Relaxed structures: AuMo on amorphous HfO2

The learned potential PET-MAD made the oxide and the electrode by melting and quenching. DFT then relaxed the atoms toward forces of 0.1 eV/Å.

A periodic stack of oxide and electrode (Au37Hf42Mo37O84), relaxed in r2SCAN:
200
Lattice="10.5 0 0 0 10.5 0 0 0 26.993" pbc="T T T"
Hf 2.111 4.916 0.041
Hf 5.906 4.026 0.072
Hf 1.062 1.4 0.244
O 7.781 5.285 0.619
Hf 10.299 8.56 0.613
O 9.63 2.103 0.728
Hf 7.721 1.212 0.752
O 5.745 2.088 0.963
O 1.194 10.026 1.099
O 10.427 4.682 1.328
O 8.95 9.927 1.318
O 1.361 7.563 1.548
O 6.754 7.354 1.766
O 3.932 9.471 1.763
O 2.343 5.284 1.941
O 6.599 10.218 1.887
O 5.622 4.645 2.022
O 1.28 2.249 2.113
O 9.443 7.396 2.104
O 7.79 2.951 2.25
Hf 9.844 3.113 2.651
Hf 7.366 5.522 2.669
Hf 2.21 9.01 2.736
Hf 0.686 5.999 2.803
Hf 7.964 8.738 2.758
O 4.041 1.355 2.965
Hf 5.63 2.813 2.967
Hf 5.203 10.235 3.324
O 9.226 4.979 3.516
O 1.536 0.133 3.732
Hf 2.354 2.25 3.775
O 1.025 3.939 3.999
O 9.352 1.826 4.122
O 1.284 7.612 4.128
O 6.406 1.345 4.155
O 4.067 3.432 4.206
O 7.679 6.851 4.206
O 3.805 8.958 4.211
O 9.133 9.455 4.281
O 6.516 9.115 4.42
O 6.761 4.078 4.479
Hf 0 0.353 5.011
O 4.837 6.109 5.253
Hf 7.673 2.377 5.434
O 1.299 1.915 5.534
Hf 8.668 5.678 5.534
O 0.217 5.739 5.732
Hf 4.545 7.933 5.768
Hf 4.724 4.263 5.899
O 9.135 3.695 6.033
Hf 7.937 9.075 5.977
Hf 0.845 3.828 6.144
Hf 0.911 7.645 6.14
O 8.585 0.599 6.319
O 2.789 4.191 6.358
O 9.12 7.538 6.373
O 0.489 9.544 6.389
O 6.007 2.605 6.647
O 2.812 7.639 6.636
O 6.217 8.361 6.896
Au 3.842 0.215 7.098
Au 6.827 5.458 7.748
Mo 8.473 0.641 8.401
Mo 6.111 1.445 8.368
Mo 6.163 9.445 8.62
Au 3.095 2.591 8.65
Au 1.402 0.119 8.815
Au 1.433 5.216 8.848
Au 4.321 5.23 8.843
Au 0.166 2.623 8.857
Au 7.938 3.396 9.112
Au 9.307 5.854 9.079
Au 3.68 7.932 9.132
Mo 8.737 8.989 9.435
Au 0.769 7.821 9.621
Mo 4.08 0.24 9.803
Au 6.897 6.876 10.067
Au 5.356 2.482 10.768
Mo 10.091 10.486 10.945
Mo 7.034 0.287 10.997
Au 3.062 4.094 11.077
Mo 5.357 8.899 11.094
Mo 2.427 9.406 11.196
Au 8.789 2.362 11.435
Au 1.934 1.641 11.467
Au 0.371 4.14 11.5
Au 4.7 6.156 11.742
Au 6.908 4.48 11.829
Au 1.913 6.697 12.046
Mo 7.894 8.6 12.018
Au 9.172 6.172 12.054
Mo 10.484 8.569 12.416
Mo 4.371 0.666 12.672
Mo 3.867 8.468 13.21
Mo 4.543 3.321 13.321
Mo 1.457 10.204 13.446
Mo 8.848 0.363 13.498
Mo 0.055 2.174 13.543
Mo 6.854 2.086 13.569
Mo 6.641 6.856 13.584
Mo 2.068 4.547 13.73
Mo 6.35 9.777 13.842
Au 8.706 4.194 13.982
Mo 2.561 1.803 14.395
Mo 3.978 5.96 14.441
Mo 0.125 6.028 14.53
Au 8.918 8.414 14.728
Mo 1.956 7.565 14.826
Au 6.186 4.3 15.285
Mo 3.557 10.003 15.315
Mo 5.433 7.908 15.37
Mo 5.304 1.486 15.46
Mo 0.265 0.405 15.681
Mo 0.603 3.417 15.661
Mo 8.447 2.354 15.92
Mo 7.625 0.136 15.969
Mo 3.546 3.678 15.994
Au 8.165 6.146 16.02
Mo 2.058 5.521 16.704
Mo 2.788 1.332 17.046
Au 10.475 7.555 17.043
Au 4.91 5.851 17.28
Au 3.16 8.039 17.322
Mo 10.398 1.824 17.696
Au 7.01 8.043 17.669
Au 5.167 10.172 17.652
Au 7.478 4.14 17.846
Au 10.155 4.763 17.84
Au 5.098 2.637 18.021
Au 9.117 9.705 18.097
Au 1.318 9.831 18.134
Mo 1.947 3.199 18.31
Au 7.622 1.449 18.487
Au 2.825 5.785 19.219
O 6.947 5.567 19.676
O 2.507 2.382 20.085
O 0.156 6.493 20.509
Hf 6.772 7.303 20.626
O 4.798 7.464 20.774
Hf 1.639 0.593 20.915
O 7.333 1.755 20.853
O 8.502 8.415 20.898
O 5.109 3.207 21.002
Hf 7.183 4.006 21.007
O 9.131 4.017 20.975
O 1.946 8.992 20.96
O 10.186 10.411 21.015
O 3.731 0.245 21.086
Hf 0.025 8.301 21.202
O 6.232 9.772 21.192
Hf 0.334 4.776 21.388
Hf 5.5 1.175 21.632
O 2.52 5.118 21.702
Hf 3.226 3.258 21.813
Hf 3.908 8.819 21.796
Hf 8.203 10.395 21.81
O 1.073 2.716 22.022
O 6.997 5.998 22.129
O 1.611 0.348 22.971
O 7.227 3.67 23.03
O 4.16 1.944 23.07
O 9.162 1.291 23.155
O 0.124 8.233 23.199
O 6.673 0.84 23.263
O 0.356 5.581 23.25
O 2.756 7.824 23.397
O 8.165 9.255 23.436
O 4.503 5.896 23.615
O 4.897 9.112 23.555
Hf 2.408 5.676 23.71
Hf 0.369 1.933 23.799
O 2.619 3.671 24.005
Hf 6.448 5.388 23.981
Hf 7.698 2.265 24.447
Hf 1.525 9.334 24.381
O 6.526 7.458 24.57
Hf 6.641 9.673 24.59
Hf 9.787 6.951 24.711
O 9.56 3.139 24.759
O 5.746 3.456 24.96
Hf 4.4 7.555 24.952
Hf 4.009 2.433 25.09
O 8.246 5.58 25.075
O 0.673 0.568 25.333
O 5.154 0.741 25.406
O 2.83 6.265 25.634
O 0.557 8.26 25.709
O 3.123 9.136 25.679
O 7.716 0.541 25.814
O 0.228 5.717 25.963
O 5.551 5.854 26.12
O 8.724 7.965 26.242
O 7.651 3.029 26.426
O 1.073 3.286 26.397
O 5.63 8.741 26.383
Hf 9.457 4.186 26.531
O 2.997 1.321 26.608
O 3.831 3.838 26.702
Hf 7.033 7.074 26.745
Hf 4.233 10.242 26.89

A periodic stack of oxide and electrode (Au37Hf42Mo37O84), relaxed in r2SCAN:
200
Lattice="10.5 0 0 0 10.5 0 0 0 27.046" pbc="T T T"
O 9.649 0.374 0.107
O 6.161 5.17 0.12
O 6.923 1.199 0.156
O 3.982 3.789 0.272
O 1.552 6.096 0.349
Hf 2.958 1.985 0.352
Hf 6.288 3.092 0.807
O 8.26 3.722 0.79
Hf 5.506 0.001 0.875
Hf 5.724 7.155 0.921
O 1.415 8.645 0.964
O 4.23 8.842 0.963
O 3.861 6.4 1.23
O 6.938 9.001 1.183
O 9.748 5.696 1.26
O 9.502 8.424 1.421
O 2.17 0.611 1.639
Hf 10.373 3.791 1.639
O 4.729 1.835 1.699
Hf 0.127 10.206 1.73
O 1.984 3.208 1.862
O 7.384 6.431 1.917
Hf 0.497 7.078 2.068
Hf 3.492 4.675 2.228
O 10.335 1.821 2.349
O 5.502 4.375 2.355
O 7.049 2.446 2.792
O 8.759 10.322 2.844
Hf 7.965 8.319 2.906
O 5.492 10.367 2.94
O 0.958 5.181 3.09
Hf 3.831 9.075 3.112
O 5.422 7.806 3.218
O 2.211 7.704 3.273
Hf 1.947 1.67 3.444
Hf 7.154 4.72 3.459
O 9.082 3.846 3.589
O 0.896 10.26 3.711
Hf 8.727 1.581 3.768
Hf 5.338 1.738 3.844
O 9.688 7.508 3.811
O 3.551 3.026 3.854
O 3.734 5.497 4.036
O 3.475 0.426 4.192
O 7.301 6.416 4.5
O 0.763 2.55 4.771
O 7.524 8.89 4.811
O 5.982 3.926 4.892
Hf 0.272 4.423 4.857
O 7.02 1.197 4.963
Hf 2.667 6.878 5.08
O 3.788 8.604 5.178
O 9.417 0.669 5.483
Hf 5.822 7.743 5.457
Hf 4.158 4.096 5.617
Hf 0.397 9.669 5.565
O 1.959 5.033 5.848
O 4.448 1.984 5.945
Hf 8.809 7.115 5.854
O 0.915 7.564 5.965
O 9.508 5.272 6.078
Hf 3.857 0.121 6.327
O 4.432 6.28 6.264
Hf 7.687 10.315 6.319
O 5.683 9.692 6.355
O 1.863 10.476 6.494
O 9.301 8.975 6.633
O 7.106 7.285 6.87
Mo 1.442 6.226 7.663
Mo 3.577 6.666 8.115
Au 3.261 3.929 8.514
Au 5.833 4.356 8.481
Au 6.654 1.689 8.567
Au 8.51 4.487 8.562
Au 0.604 3.734 8.668
Au 9.74 7.636 8.78
Au 2.527 9.267 8.812
Au 9.401 1.574 9.084
Au 3.962 1.178 9.196
Au 7.831 9.778 9.165
Au 5.114 8.783 9.299
Au 7.163 7.103 10.041
Au 1.617 7.079 10.258
Au 0.236 9.97 10.337
Au 1.715 1.805 10.739
Mo 4.511 5.779 10.66
Mo 9.6 5.8 10.768
Mo 7.043 4.551 11.036
Mo 4.761 3.319 11.065
Mo 2.025 4.537 11.055
Mo 9.829 3.317 11.236
Au 7.286 1.754 11.294
Mo 5.076 10.396 11.611
Mo 2.763 9.409 11.745
Au 8.033 9.531 11.916
Mo 5.388 8.013 12.031
Mo 0.097 8.121 12.348
Mo 2.986 7.025 12.615
Mo 8.289 6.896 12.7
Mo 0.529 5.607 12.913
Au 3.365 1.554 12.985
Mo 5.763 5.583 13.104
Mo 8.53 4.242 13.209
Mo 3.33 4.336 13.175
Au 0.803 0.254 13.274
Mo 0.786 3.035 13.306
Mo 5.972 3.004 13.357
Mo 8.803 1.641 13.629
Mo 6.482 0.287 13.905
Mo 4.007 9.394 14.193
Mo 1.492 8.171 14.476
Au 6.586 8.125 14.639
Au 9.251 9.322 14.615
Mo 9.536 6.579 14.842
Mo 4.209 6.845 14.98
Mo 7.404 5.366 15.241
Mo 1.975 5.676 15.201
Mo 4.865 1.423 15.365
Au 2.459 2.804 15.41
Mo 10.097 3.828 15.494
Mo 7.444 2.645 15.613
Mo 10.187 1.318 15.652
Au 4.914 4.222 15.799
Au 2.261 0.052 16.062
Mo 7.692 0.334 16.305
Mo 5.068 9.712 16.571
Mo 3.056 7.969 16.801
Au 0.266 7.849 16.959
Au 8.041 7.304 17.102
Au 5.394 6.561 17.466
Au 0.932 4.976 17.646
Mo 1.244 2.196 17.73
Au 5.679 1.908 17.917
Au 7.194 4.45 17.866
Au 9.005 2.405 17.997
Au 10.073 10.364 18.082
Au 3.493 3.76 18.346
Mo 3.014 1.06 18.531
Au 7.208 9.48 18.546
Au 2.959 6.383 19.031
Au 1.681 8.946 19.114
Au 4.425 8.941 19.07
O 6.982 4.989 20.241
O 10.074 6.325 20.187
O 2.79 1.137 20.468
O 7.442 8.284 20.651
Hf 8.192 6.486 20.798
Hf 1.181 2.4 20.857
O 5.29 10.204 21
O 1.605 4.286 21.193
O 9.902 2.096 21.519
O 4.469 3.162 21.739
Hf 0.784 6.166 21.771
Hf 4.207 1.073 21.922
Hf 6.07 4.423 21.918
Hf 6.738 9.399 22.14
O 8.732 10.165 22.221
O 2.838 6.264 22.339
O 6.89 6.168 22.545
O 9.359 6.304 22.553
O 2.941 9.933 22.648
O 2.187 2.178 22.745
O 7.602 3.444 22.664
O 0.919 8.044 22.78
Hf 8.595 1.585 22.919
Hf 2.897 4.18 22.931
O 6.546 0.892 22.976
O 5.123 8.25 23.2
Hf 3.021 8.017 23.414
O 0.789 4.922 23.534
O 4.81 4.92 23.583
Hf 9.84 9.055 23.578
Hf 8.832 4.816 23.809
O 7.772 8.453 23.755
O 0.27 0.375 24.045
O 4.27 1.279 23.976
Hf 2.436 0.481 24.329
O 9.483 2.934 24.291
Hf 6.402 7.189 24.423
O 8.287 0.728 24.941
O 7.234 5.312 24.931
O 2.847 4.053 25.011
O 2.237 6.785 25.028
Hf 6.028 1.067 25.067
O 2.769 9.179 25.185
O 9.664 5.557 25.523
O 9.713 8.684 25.471
Hf 4.813 4.687 25.605
Hf 1.162 5.15 25.583
Hf 10.153 1.64 25.683
O 5.958 3.015 25.688
O 4.804 6.876 25.844
O 6.213 9.686 25.789
O 1.662 1.407 25.96
O 4.29 0.846 26.436
O 7.38 7.435 26.37
Hf 8.182 9.453 26.458
O 0.32 3.41 26.738
Hf 2.773 7.708 26.812
Hf 8.201 5.634 26.975

A periodic stack of oxide and electrode (Au37Hf42Mo37O84), relaxed in r2SCAN:
200
Lattice="10.5 0 0 0 10.5 0 0 0 26.4859" pbc="T T T"
Hf 0.914 3.764 0.074
O 5.511 3.752 0.194
O 4.802 9.278 0.174
O 7.675 5.502 0.339
O 9.407 7.426 0.435
Hf 1.228 0.225 0.522
O 7.394 9.094 0.486
O 9.566 0.249 0.57
Hf 4.47 5.488 0.706
O 3.108 7.161 0.661
Hf 7.957 3.634 1.026
Hf 0.951 7.187 0.995
Hf 7.552 7.304 1.24
O 5.588 1.285 1.267
Hf 3.899 2.626 1.264
O 9.853 3.175 1.738
O 1.906 3.103 1.812
O 2.385 9.454 1.789
O 5.564 6.962 1.942
Hf 4.146 8.58 2.054
O 0.579 5.672 2.343
O 4.267 4.45 2.39
O 0.83 0.626 2.473
Hf 9.327 0.91 2.59
O 7.688 2.279 2.644
O 0.173 8.204 2.576
O 7.276 4.773 2.824
O 7.691 10.29 3.039
O 8.124 7.417 3.12
O 4.092 2.007 3.161
O 4.931 9.932 3.202
Hf 6.011 1.171 3.277
Hf 0.772 3.7 3.434
Hf 1.39 9.441 3.675
O 3.234 8.02 3.793
Hf 10.029 6.749 3.944
Hf 6.281 6.183 4.04
O 9.784 2.24 4.227
O 2.164 5.005 4.317
O 9.882 10.148 4.347
Hf 8.061 3.602 4.431
Hf 3.822 3.711 4.355
O 9.751 4.789 4.366
O 5.999 2.855 4.597
O 2.029 2.608 4.724
Hf 7.827 9.103 4.739
O 4.559 5.636 4.829
O 6.089 8.075 4.769
O 1.018 7.651 4.956
O 2.623 10.39 4.974
O 6.31 0.235 5.207
Hf 4.482 9.463 5.276
O 7.314 5.245 5.438
Hf 2.774 6.665 5.43
O 8.787 7.416 5.463
Hf 9.539 0.989 5.951
O 7.961 2.298 6.058
O 4.129 2.924 6.248
Hf 2.572 1.486 6.318
O 3.795 8.044 6.387
Hf 5.889 1.89 6.521
O 8.473 9.885 6.516
O 4.364 0.472 6.717
O 0.737 0.941 6.762
Mo 8.099 6.311 7.097
Au 10.026 4.522 7.858
Au 2.208 5.133 7.851
Au 0.221 7.168 7.854
Au 4.9 5.069 8.024
Mo 8.343 8.738 8.251
Au 7.314 3.961 8.412
Au 1.388 2.65 8.848
Mo 6.535 7.12 8.844
Au 1.73 9.256 8.827
Au 5.606 9.733 8.821
Au 7.585 1.154 9.002
Au 3.629 7.31 8.957
Au 5.277 2.528 9.572
Au 10.203 0.502 9.714
Au 3.246 0.748 9.787
Mo 8.438 6.254 10.005
Au 9.284 3.2 10.179
Mo 10.102 8.258 10.252
Au 0.649 5.585 10.492
Mo 7.84 9.224 10.653
Au 3.028 3.434 10.908
Au 4.439 5.856 11.191
Mo 6.788 4.485 11.291
Au 4.676 8.879 11.268
Au 2.16 7.807 11.409
Au 5.958 0.701 11.832
Mo 6.843 7.177 12.023
Au 8.685 1.258 12.093
Au 0.586 2.791 12.3
Mo 9.071 4.845 12.322
Au 0.18 9.834 12.398
Mo 9.346 7.308 12.619
Au 2.077 5.292 12.8
Mo 6.744 2.969 13.089
Au 3.805 2.106 13.224
Au 2.81 9.9 13.307
Au 7.821 9.481 13.453
Mo 4.757 7.39 13.6
Mo 4.734 4.67 13.836
Mo 7.195 5.675 14.111
Au 1.263 7.767 14.104
Mo 9.105 3.258 14.306
Mo 5.217 0.098 14.507
Au 0.244 0.85 14.742
Au 1.623 3.339 14.868
Mo 10.345 5.524 14.871
Mo 2.953 5.849 15.356
Mo 6.218 8.346 15.371
Au 8.928 7.878 15.477
Au 7.979 0.651 15.58
Mo 2.892 0.687 15.729
Mo 6.626 3.123 15.658
Mo 3.711 8.49 15.8
Mo 4.144 3.093 15.96
Mo 5.289 5.873 16.278
Mo 8.418 5.215 16.475
Mo 1.068 8.313 16.726
Mo 9.458 2.839 16.756
Mo 5.587 0.22 16.928
Mo 0.873 5.194 17.174
Au 10.305 0.204 17.55
Au 1.824 2.573 17.665
Au 7.845 9.256 17.916
Mo 2.898 10.121 17.934
Mo 6.703 3.881 18.021
Mo 3.844 4.735 17.98
Mo 9.822 7.005 18.014
Mo 4.883 8.455 18.028
Mo 2.58 7.054 18.08
Mo 4.714 2.164 18.222
Mo 7.582 1.613 18.305
Au 6.957 6.631 18.428
Au 9.383 4.267 18.997
O 1.974 0.028 19.643
O 2.013 6.966 20.006
O 9.745 7.444 20.014
O 3.736 4.768 20.13
Hf 1.761 4.925 20.09
O 4.098 1.947 20.171
O 7.765 1.3 20.299
Hf 0.983 8.788 20.298
Hf 8.178 9.76 20.616
Hf 5.406 5.681 20.703
O 1.388 2.97 20.833
O 4.88 7.692 20.777
O 6.436 3.838 20.888
O 10.067 10.102 20.883
Hf 2.446 1.265 21.132
Hf 5.896 1.751 21.137
O 9.651 4.561 21.212
O 6.115 10.198 21.275
Hf 4.51 9.22 21.939
O 2.42 9.5 21.868
O 7.244 6.014 21.981
Hf 9.332 6.887 21.958
O 0.602 7.809 22.09
O 8.105 8.421 22.095
O 1.907 5.098 22.234
Hf 7.928 4.025 22.347
O 4.117 0.912 22.433
Hf 0.555 3.543 22.659
O 4.661 5.66 22.689
O 6.691 2.395 22.94
O 1.661 1.728 23.016
O 9.317 2.594 23.244
O 9.464 5.285 23.399
Hf 6.259 6.628 23.71
O 5.104 8.409 23.679
Hf 1.104 8.823 23.727
Hf 2.998 5.207 23.903
O 4.04 3.33 24.146
O 7.022 4.694 24.193
Hf 3.192 1.391 24.317
O 2.377 7.176 24.272
O 9.971 7.655 24.282
O 10.297 10.312 24.325
O 1.416 3.971 24.448
O 2.819 9.844 24.54
Hf 5.934 3.03 24.726
O 7.852 0.009 24.857
O 5.176 1.1 24.909
Hf 9.272 1.573 24.97
O 7.625 7.352 24.977
Hf 9.164 5.846 25.297
O 4.828 6.319 25.263
Hf 3.805 8.2 25.285
Hf 9.088 9.029 25.547
O 0.613 1.862 25.834
O 9.345 3.793 25.831
O 7.468 2.15 26.047
O 0.541 5.746 26.133
O 0.901 8.882 26.156
Hf 6.333 0.19 26.253
O 2.967 4.436 26.444
O 2.958 1.338 26.452

A periodic stack of oxide and electrode (Au37Hf42Mo37O84), relaxed in r2SCAN:
200
Lattice="10.5 0 0 0 10.5 0 0 0 27.0189" pbc="T T T"
Hf 3.349 4.452 0.115
Hf 5.828 6.93 0.13
O 4.895 0.292 0.269
O 2.241 0.43 0.627
O 7.187 8.804 0.657
O 10.014 7.59 0.832
O 1.59 5.348 1.022
O 2.112 8.13 0.971
O 5.068 3.408 1.102
O 4.675 8.511 1.141
O 7.291 5.828 1.276
O 4.228 6.062 1.309
O 6.94 1.36 1.352
O 9.529 4.559 1.618
O 9.786 9.981 1.672
O 0.242 2.123 1.785
O 2.613 3.101 1.817
Hf 5.943 10.011 1.948
Hf 8.86 1.289 2.303
Hf 0.878 4.078 2.43
Hf 2.636 1.175 2.474
Hf 3.6 7.471 2.565
Hf 0.299 8.323 2.561
O 4.592 1.013 2.756
Hf 5.772 2.876 2.88
O 7.786 2.979 3
O 1.781 9.861 3.092
Hf 8.191 5.071 3.192
O 7.603 10.36 3.264
O 9.416 6.863 3.359
O 1.739 7.099 3.401
O 6.122 4.802 3.494
O 5.091 8.836 3.504
O 9.702 1.17 4.127
O 9.902 4.005 4.173
O 2.015 4.37 4.178
O 4.082 6.494 4.239
O 2.09 1.535 4.489
O 10.247 9.009 4.515
O 4.866 2.823 4.743
O 7.806 5.818 5.112
Hf 2.257 6.091 5.121
Hf 1.372 10.15 5.081
Hf 8.242 10.451 5.168
Hf 9.261 7.222 5.344
Hf 5.655 5.473 5.393
O 6.152 0.172 5.54
Hf 4.992 8.963 5.527
O 2.983 9.053 5.537
Hf 9.932 2.59 5.617
Hf 2.946 3.031 5.696
O 8.002 1.923 5.922
O 8.03 8.661 5.899
O 0.566 6.658 6.022
O 3.606 4.929 6.197
O 5.613 7.267 6.205
O 0.042 0.547 6.392
Hf 5.983 2.083 6.454
O 1.114 3.212 6.606
O 6.215 4.038 6.675
O 3.961 1.782 6.927
Au 0.396 7.923 8.26
Au 3.047 8.702 8.334
Mo 0.706 0.368 8.415
Au 5.641 9.48 8.361
Au 8.908 2.596 8.528
Au 3.138 5.071 8.523
Mo 3.061 1.009 8.608
Au 7.301 4.892 8.615
Au 8.06 7.565 8.623
Au 10.116 5.34 8.727
Au 8.354 10.299 8.686
Mo 1.153 2.873 8.752
Au 6.36 1.498 9.22
Au 4.421 2.991 10.244
Mo 1.516 9.389 10.484
Au 5.521 5.556 10.576
Au 3.124 7.027 10.572
Mo 9.679 8.823 10.596
Mo 9.893 1.081 10.732
Mo 2.045 4.367 10.787
Au 6.387 8.253 10.765
Au 4.343 10.343 10.809
Mo 1.949 1.549 10.921
Mo 10.222 3.715 10.947
Mo 7.491 3.293 10.986
Mo 8.194 6.009 11.136
Mo 0.317 6.695 11.18
Mo 6.056 1.783 12.352
Au 7.892 9.92 12.408
Au 3.54 2.962 12.841
Au 4.136 5.814 12.95
Mo 0.209 10.339 12.913
Mo 2.646 0.076 13.007
Mo 8.578 2.059 13.037
Mo 2.082 7.998 13.025
Au 4.859 8.704 12.995
Mo 1.331 5.337 13.143
Mo 0.772 2.693 13.162
Mo 6.365 4.099 13.184
Mo 9.164 4.896 13.174
Mo 7.096 6.916 13.188
Mo 9.776 7.739 13.256
Au 6.91 0.398 14.869
Mo 7.547 3.101 15.133
Mo 2.571 4.22 15.133
Au 9.891 1.028 15.221
Mo 2.203 1.577 15.224
Mo 4.74 2.224 15.198
Mo 8.226 6.051 15.197
Mo 3.132 7.04 15.231
Mo 1.17 9.265 15.218
Mo 10.338 3.784 15.373
Au 5.313 5.225 15.412
Mo 0.567 6.549 15.407
Au 4.101 9.967 15.352
Au 6.242 8.134 15.505
Mo 9.115 8.797 15.658
Mo 3.834 3.386 17.139
Mo 2.441 8.404 17.16
Mo 1.247 2.891 17.265
Au 7.174 4.637 17.381
Au 6.202 1.598 17.519
Au 0.634 0.148 17.65
Au 8.971 2.296 17.599
Au 2.151 5.66 17.626
Mo 10.398 7.939 17.619
Au 9.804 5.239 17.657
Au 3.353 0.794 17.791
Au 4.755 6.564 17.831
Au 7.604 7.346 17.99
Au 5.311 9.283 17.991
Au 8.201 10.079 17.968
Au 5.449 3.94 19.147
Au 1.105 4.155 19.595
O 0.278 7.913 19.807
Hf 0.991 9.723 20.35
O 1.364 1.4 20.542
O 3.015 9.762 20.594
O 5.169 0.65 20.706
Hf 4.968 9.081 20.815
O 9.104 5.774 20.88
O 4.261 3.231 20.976
O 5.169 7.018 20.957
Hf 3.274 1.351 21.141
O 6.604 4.798 21.102
O 7.894 2.29 21.23
O 10.312 3.435 21.237
Hf 7.346 6.75 21.179
O 6.997 8.821 21.161
O 9.906 10.461 21.312
Hf 4.175 5.281 21.403
O 2.269 5.83 21.39
Hf 0.442 6.696 21.515
Hf 6.056 2.082 21.92
Hf 8.486 4.055 21.901
O 1.294 8.449 22.227
Hf 0.186 1.793 22.268
O 9.089 7.846 22.364
Hf 8.355 9.781 22.444
O 6.638 0.337 22.826
O 2.037 0.596 22.766
O 4.4 9.05 22.875
O 4.23 1.791 22.968
O 7.505 5.865 23.174
O 4.638 5.147 23.268
O 1.55 3.026 23.42
O 0.017 5.91 23.402
O 9.286 0.803 23.58
O 6.865 3.157 23.555
O 9.438 3.387 23.629
Hf 2.49 9.309 23.595
O 7.62 8.808 24.245
Hf 8.903 7.037 24.284
Hf 5.779 9.772 24.415
Hf 2.891 1.878 24.497
Hf 6.124 4.849 24.484
Hf 0.622 4.314 24.735
Hf 8.425 2.054 24.896
O 3.817 10.487 24.945
O 1.35 0.615 25.154
O 6.722 0.893 25.349
O 2.25 8.34 25.366
O 10.029 8.292 25.453
O 4.331 2.913 25.612
O 2.096 5.517 25.576
O 7.389 6.273 25.692
O 5.151 8.334 25.726
O 9.928 5.745 25.825
O 1.882 3.04 26.086
O 9.852 3.141 26.061
O 7.23 3.505 26.115
O 4.964 5.423 26.077
O 9.246 0.711 26.478
Hf 1.079 7.028 26.532
Hf 5.74 2.026 26.74
Hf 3.425 9.412 26.749
Hf 0.664 1.526 26.754
Hf 8.503 4.887 26.965
Hf 8.999 9.195 26.986
